Relaxed crystal structures

NbIrGe (F-43m), relaxed in r2SCAN+rVV10:
{"group": "F-43m", "cell": {"a": 5.972}, "sites": [["Nb", "4b", 0.5, 0.5, 0.5], ["Ir", "4c", 0.25, 0.25, 0.25], ["Ge", "4a", 0, 0, 0]]}

VIrGe (F-43m), relaxed in r2SCAN+rVV10:
{"group": "F-43m", "cell": {"a": 5.782}, "sites": [["V", "4b", 0.5, 0.5, 0.5], ["Ir", "4c", 0.25, 0.25, 0.25], ["Ge", "4a", 0, 0, 0]]}

NbIrGe (Pnma), relaxed in r2SCAN+rVV10:
{"group": "Pnma", "cell": {"a": 6.471, "b": 3.876, "c": 7.395}, "sites": [["Nb", "4c", 0.0257, 0.25, 0.1776], ["Ir", "4c", 0.1435, 0.25, 0.5622], ["Ge", "4c", 0.2606, 0.25, 0.8766]]}
